Relaxed crystal structures

MgPd2Sb (Fm-3m), relaxed in PBEsol:
{"group": "Fm-3m", "cell": {"a": 6.454}, "sites": [["Mg", "4a", 0, 0, 0], ["Pd", "8c", 0.25, 0.25, 0.25], ["Sb", "4b", 0.5, 0.5, 0.5]]}

MgPd5 (R32), relaxed in r2SCAN:
{"group": "R32", "cell": {"a": 4.8, "c": 13.634}, "sites": [["Mg", "3a", 0, 0, 0], ["Pd", "6c", 0, 0, 0.332], ["Pd", "9e", 0.332, 0, 0.5]]}
